Relaxed surfaces of NiTiO3 (R-3)

Miller indices refer to the conventional cell with roughly a = 5.0 Å, c = 13.8 Å. A slab's termination, or an adsorbate's site, needn't be the most stable one. Unless it was free, the lattice is the bulk crystal's, which may come from another functional.

A (10-17) slab (24 Ni, 72 O and 24 Ti atoms), relaxed in r2SCAN:
120
Lattice="5.0246 0 0 0 22.2733 0 0 0 27.9884" pbc="T T F"
O 1.442 17.121 7.46
O 4.159 18.255 7.814
Ni 4.989 19.897 8.095
Ti 0.113 16.538 8.642
Ti 2.5 18.049 8.569
O 1.765 19.806 8.557
O 0.626 14.772 8.802
O 4.119 21.186 9.138
O 1.485 10.083 9.236
O 3.313 16.35 9.347
O 4.211 11.281 9.623
Ni 0.012 13.044 9.59
O 1.668 0.114 9.661
Ni 2.394 14.656 9.714
Ni 2.508 1.744 9.908
O 0.949 17.488 9.966
O 4.314 1.629 10.33
Ti 2.577 10.986 10.343
O 1.821 12.795 10.3
Ti 2.513 20.581 10.269
Ti 0.16 9.497 10.419
Ti 5.012 22.175 10.437
O 3.243 18.857 10.481
O 0.663 7.723 10.61
O 1.619 3.012 10.945
O 4.027 14.082 10.92
O 3.349 9.284 11.099
Ni 2.525 17.066 11.205
O 0.854 20.415 11.175
Ni 0.027 6.007 11.418
Ni 0 18.589 11.386
O 4.223 4.245 11.503
Ni 2.422 7.589 11.531
O 1.688 15.221 11.483
O 3.47 21.551 11.657
O 0.981 10.418 11.758
Ti 0.044 2.398 12.112
O 1.834 5.714 12.104
O 4.305 16.748 12.122
Ti 2.579 3.944 12.235
Ti 2.504 13.402 12.19
Ti 5.003 15.024 12.221
O 0.734 0.649 12.278
O 3.245 11.715 12.29
O 4.02 7.004 12.738
O 1.546 18.06 12.692
O 3.374 2.181 12.942
Ni 2.521 9.952 13.023
O 0.813 13.253 12.962
Ni 5.024 21.083 12.976
Ni 2.531 0.304 13.177
Ni 0 11.429 13.207
O 4.222 19.213 13.222
O 1.693 8.116 13.302
O 0.974 3.304 13.481
O 3.474 14.383 13.471
O 4.304 9.633 13.932
Ti 0.016 17.418 13.934
Ti 2.523 19.031 13.945
O 1.799 20.731 13.878
Ti 2.501 6.303 14.043
O 3.226 4.603 14.11
Ti 5.009 7.916 14.054
O 0.721 15.701 14.057
O 1.55 10.952 14.517
O 4.051 22.03 14.508
O 3.332 17.218 14.686
Ni 2.494 2.756 14.812
O 0.802 6.121 14.766
Ni 0 13.905 14.781
O 1.651 0.88 15.046
Ni 0.001 4.251 15.013
O 4.212 12.082 15.027
Ni 2.503 15.382 14.965
O 3.479 7.274 15.296
O 1.005 18.33 15.251
O 4.29 2.412 15.71
O 1.779 13.619 15.698
Ti 0.022 10.31 15.768
Ti 2.521 11.932 15.798
Ti 2.446 21.39 15.753
Ti 4.98 0.663 15.877
O 0.719 8.586 15.866
O 3.191 19.62 15.884
O 4.043 14.916 16.23
O 1.554 3.784 16.332
O 3.336 10.113 16.505
Ni 2.603 17.745 16.457
O 0.801 21.089 16.485
Ni 0 6.745 16.603
Ni 4.997 19.327 16.571
O 4.171 4.92 16.814
Ni 2.5 8.268 16.783
O 1.676 16.05 16.89
O 3.405 0.049 17.043
O 0.998 11.252 17.068
O 4.362 17.611 17.378
O 1.781 6.477 17.507
Ti 0.012 3.159 17.552
Ti 2.448 14.348 17.646
Ti 4.865 15.837 17.569
O 0.711 1.432 17.658
Ti 2.511 4.753 17.719
O 3.204 12.539 17.689
O 4.075 7.846 18.022
Ni 2.517 1.317 18.081
O 3.357 2.946 18.328
Ni 2.631 10.678 18.274
Ni 5.013 12.291 18.398
O 0.813 14.053 18.366
O 1.712 8.984 18.641
O 3.539 15.251 18.752
O 0.905 4.148 18.851
O 4.398 10.562 19.186
Ti 4.912 8.796 19.346
O 3.26 5.528 19.432
Ti 2.524 7.285 19.419
Ni 0.036 5.437 19.894
O 0.866 7.079 20.175
O 3.583 8.213 20.528
